Relaxed surfaces of Ti3Mg4N6 (R-3m)

Miller indices refer to the conventional cell with roughly a = 3.0 Å, c = 52.2 Å. A slab's termination, or an adsorbate's site, needn't be the most stable one. Unless it was free, the lattice is the bulk crystal's, which may come from another functional.

A (0001) slab (12 Mg, 18 N and 9 Ti atoms), relaxed in HSE06+D4 with the first 30 atoms held:
39
Lattice="0 5.2295 0 -4.5288 2.6147 0 0 0 29.4868" pbc="T T F"
Mg 0 0 6.108
Mg -1.51 2.615 6.108
Mg -3.019 5.229 6.108
N -1.51 0.872 7.325
N -3.019 3.486 7.325
N 0 3.486 7.325
Ti -3.019 1.743 8.542
Ti 0 1.743 8.542
Ti -1.51 4.358 8.542
N 0 0 9.658
N -1.51 2.615 9.658
N -3.019 5.229 9.658
Mg -1.51 0.872 11.022
Mg -3.019 3.486 11.022
Mg 0 3.486 11.022
N -3.019 1.743 12.346
N 0 1.743 12.346
N -1.51 4.358 12.346
Ti 0 0 13.493
Ti -1.51 2.615 13.493
Ti -3.019 5.229 13.493
N -1.51 0.872 14.641
N -3.019 3.486 14.641
N 0 3.486 14.641
Mg -3.019 1.743 15.965
Mg 0 1.743 15.965
Mg -1.51 4.358 15.965
N 0 0 17.329
N -1.51 2.615 17.329
N -3.019 5.229 17.329
Ti -1.51 0.872 18.422
Ti -3.019 3.486 18.422
Ti 0 3.486 18.422
N -3.019 1.743 19.614
N 0 1.743 19.614
N -1.51 4.358 19.614
Mg 0 0 20.844
Mg -1.51 2.615 20.844
Mg -3.019 5.229 20.844

A (0001) slab with Cl added as an adsorbate (1 Cl, 12 Mg, 18 N and 9 Ti atoms), relaxed in HSE06+D4 with the first 30 atoms held:
40
Lattice="0 5.2295 0 -4.5288 2.6147 0 0 0 29.4868" pbc="T T F"
Mg 0 0 6.108
Mg -1.51 2.615 6.108
Mg -3.019 5.229 6.108
N -1.51 0.872 7.325
N -3.019 3.486 7.325
N 0 3.486 7.325
Ti -3.019 1.743 8.542
Ti 0 1.743 8.542
Ti -1.51 4.358 8.542
N 0 0 9.658
N -1.51 2.615 9.658
N -3.019 5.229 9.658
Mg -1.51 0.872 11.022
Mg -3.019 3.486 11.022
Mg 0 3.486 11.022
N -3.019 1.743 12.346
N 0 1.743 12.346
N -1.51 4.358 12.346
Ti 0 0 13.493
Ti -1.51 2.615 13.493
Ti -3.019 5.229 13.493
N -1.51 0.872 14.641
N -3.019 3.486 14.641
N 0 3.486 14.641
Mg -3.019 1.743 15.965
Mg 0 1.743 15.965
Mg -1.51 4.358 15.965
N 0 0 17.329
N -1.51 2.615 17.329
N -3.019 5.229 17.329
Ti -1.509 0.871 18.403
Ti -3.019 3.486 18.403
Ti -4.528 6.101 18.448
N -3.016 1.745 19.631
N 0 1.739 19.631
N -1.513 4.36 19.631
Mg -1.505 2.618 20.799
Mg -3.025 5.233 20.799
Mg 0 5.223 20.799
Cl 0 3.486 22.565

A (0001) slab with OH added as an adsorbate (1 H, 12 Mg, 18 N, 1 O and 9 Ti atoms), relaxed in HSE06+D4 with the first 30 atoms held:
41
Lattice="0 5.2295 0 -4.5288 2.6147 0 0 0 29.4868" pbc="T T F"
Mg 0 0 6.108
Mg -1.51 2.615 6.108
Mg -3.019 5.229 6.108
N -1.51 0.872 7.325
N -3.019 3.486 7.325
N 0 3.486 7.325
Ti -3.019 1.743 8.542
Ti 0 1.743 8.542
Ti -1.51 4.358 8.542
N 0 0 9.658
N -1.51 2.615 9.658
N -3.019 5.229 9.658
Mg -1.51 0.872 11.022
Mg -3.019 3.486 11.022
Mg 0 3.486 11.022
N -3.019 1.743 12.346
N 0 1.743 12.346
N -1.51 4.358 12.346
Ti 0 0 13.493
Ti -1.51 2.615 13.493
Ti -3.019 5.229 13.493
N -1.51 0.872 14.641
N -3.019 3.486 14.641
N 0 3.486 14.641
Mg -3.019 1.743 15.965
Mg 0 1.743 15.965
Mg -1.51 4.358 15.965
N 0 0 17.329
N -1.51 2.615 17.329
N -3.019 5.229 17.329
Ti -3.019 3.485 18.411
Ti 0 3.485 18.43
Ti -1.51 6.1 18.429
N -0.015 1.752 19.601
N -1.495 4.366 19.601
N -3.02 6.956 19.601
Mg -4.485 2.641 20.849
Mg -1.554 2.64 20.849
Mg -3.019 5.178 20.848
O -3.019 3.486 21.956
H -3.019 3.486 22.912
